Relaxed structures from a DFT study of rock-salt MgO with 4 Be for Mg in 16 formula units; one quasi-random cell, (111) film clamped to the lattice of TiN

They can include metastable forms, forms that only their symmetry keeps from distorting, and reference structures, such as a clean host or a free molecule. Many lattices were held, and may come from another functional. Learned potentials proposed many of the starting structures, and made any amorphous part.

A crystal, started in the rock salt structure (4 Be, 12 Mg and 16 O atoms), loosely relaxed in PBEsol while clamped as a (111) film:
32
Lattice="4.1227 4.1564 4.08 4.2694 4.2848 -4.3403 -4.0709 4.2028 -4.2161" pbc="T T T"
Be 0.666 6.936 -6.894
O 2.212 10.42 -6.466
O 0.23 8.319 -6.332
Mg 4.261 8.412 -4.396
Mg -1.906 6.342 -4.311
Mg 2.101 6.288 -4.257
Mg 0.183 8.338 -4.254
O 4.329 10.529 -4.276
O -2.15 4.252 -4.056
O 0.067 6.307 -4.102
O 2.231 8.438 -4.067
Be 2.667 8.897 -2.611
Be -1.824 4.555 -2.457
O 6.2 10.498 -2.366
O 4.098 8.295 -2.267
O 2.103 10.368 -2.271
Mg 2.251 4.096 -2.238
O 2.135 6.09 -2.17
Mg 4.17 6.196 -2.246
Mg 6.222 8.438 -2.24
O -0.255 4.18 -2.12
Mg 0.122 6.342 -2.087
Be 0.457 8.735 -0.559
Mg 2.13 6.218 -0.178
Mg 6.276 6.333 -0.181
O 6.136 8.342 -0.19
Mg 4.14 8.407 -0.217
O 2.053 4.122 -0.055
O 4.15 6.247 -0.116
O 0.007 1.926 -0.049
Mg 4.032 6.271 1.925
O 4.039 4.185 2.193

A crystal, started in the rock salt structure (4 Be, 12 Mg and 16 O atoms), relaxed in PBEsol while clamped as a (111) film:
32
Lattice="4.1705 4.153 4.0835 4.2853 4.2837 -4.3391 -4.0869 4.204 -4.2173" pbc="T T T"
O 0.343 8.462 -6.625
Be 1.86 7.983 -6.226
O 2.226 8.43 -4.744
O 0.127 6.275 -4.485
Mg 2.294 10.456 -4.509
Mg 2.348 6.378 -4.359
Mg 0.203 8.426 -4.387
O 2.487 4.274 -4.265
Mg -2.037 6.242 -4.236
Be 4.106 12.152 -4.036
Mg 4.376 6.448 -2.357
O 0.305 8.397 -2.372
Mg 0.043 6.259 -2.274
O 2.203 6.496 -2.277
O 4.435 8.592 -2.31
O 2.408 10.52 -2.334
Mg 2.259 4.249 -2.178
O 0.278 4.256 -2.25
O -1.893 2.217 -2.146
Mg 0.189 2.164 -2.129
Be 3.841 9.991 -1.937
Be 1.742 8.025 -1.833
O 2.229 8.362 -0.39
O 4.335 6.323 -0.229
O 0.096 6.379 -0.194
Mg 4.282 8.342 -0.169
O 0.079 2.265 -0.063
Mg 0.074 4.273 -0.124
O 2.244 4.289 -0.138
Mg 2.196 6.337 -0.083
O 2.138 2.249 1.982
Mg 2.231 4.266 1.992

A crystal, started in the rock salt structure (4 Be, 12 Mg and 16 O atoms), relaxed in r2SCAN+rVV10 while clamped as a (111) film:
32
Lattice="4.1456 4.1187 4.0436 4.2962 4.2884 -4.3833 -4.0885 4.2404 -4.2185" pbc="T T T"
O 0.345 8.494 -6.668
O -1.752 6.415 -6.444
Be 1.845 7.984 -6.255
O 2.219 8.444 -4.792
Mg 2.28 10.465 -4.585
O 0.124 6.296 -4.51
Mg 2.354 6.393 -4.4
Mg 0.193 8.449 -4.425
O 2.488 4.281 -4.293
Mg -2.047 6.269 -4.259
Be 4.06 12.134 -4.091
Mg 4.377 6.448 -2.42
O 0.293 8.41 -2.42
O 4.432 8.594 -2.379
O 0.281 4.268 -2.274
Mg 0.025 6.266 -2.311
O 2.191 6.494 -2.324
O -1.889 2.238 -2.152
Mg 2.253 4.259 -2.205
Mg 0.194 2.181 -2.147
Be 3.796 9.96 -1.985
Be 1.714 8.015 -1.874
O 2.24 8.364 -0.464
O 4.328 6.309 -0.288
O 2.237 4.292 -0.17
O 0.075 6.388 -0.237
Mg 4.279 8.327 -0.232
O 0.073 2.277 -0.08
Mg 0.067 4.282 -0.149
Mg 2.188 6.34 -0.128
O 2.125 2.241 1.955
Mg 2.216 4.253 1.954

A crystal, started in the rock salt structure (4 Be, 12 Mg and 16 O atoms), relaxed in LDA while clamped as a (111) film:
32
Lattice="4.114 4.0958 4.0256 4.238 4.239 -4.3117 -4.0554 4.1868 -4.1748" pbc="T T T"
O 0.321 8.399 -6.569
Be 1.834 7.922 -6.185
O 2.191 8.357 -4.711
Mg 2.25 10.365 -4.487
O 0.116 6.228 -4.448
Mg 0.183 8.357 -4.363
Mg 2.307 6.323 -4.334
O 2.451 4.233 -4.235
Mg -2.031 6.204 -4.205
Be 4.042 12.046 -4.032
Mg 4.318 6.378 -2.356
O 0.28 8.324 -2.364
Mg 0.026 6.205 -2.265
O 2.164 6.432 -2.269
O 4.369 8.502 -2.311
O 2.357 10.421 -2.335
O 0.264 4.219 -2.234
Mg 2.229 4.21 -2.17
Mg 0.182 2.147 -2.116
O -1.884 2.206 -2.125
Be 3.782 9.894 -1.945
Be 1.709 7.953 -1.835
O 2.186 8.282 -0.4
O 0.077 6.324 -0.204
O 4.274 6.25 -0.247
Mg 4.223 8.254 -0.195
O 0.068 2.241 -0.069
Mg 0.059 4.235 -0.131
O 2.208 4.24 -0.148
Mg 2.157 6.272 -0.102
O 2.107 2.216 1.954
Mg 2.198 4.217 1.958
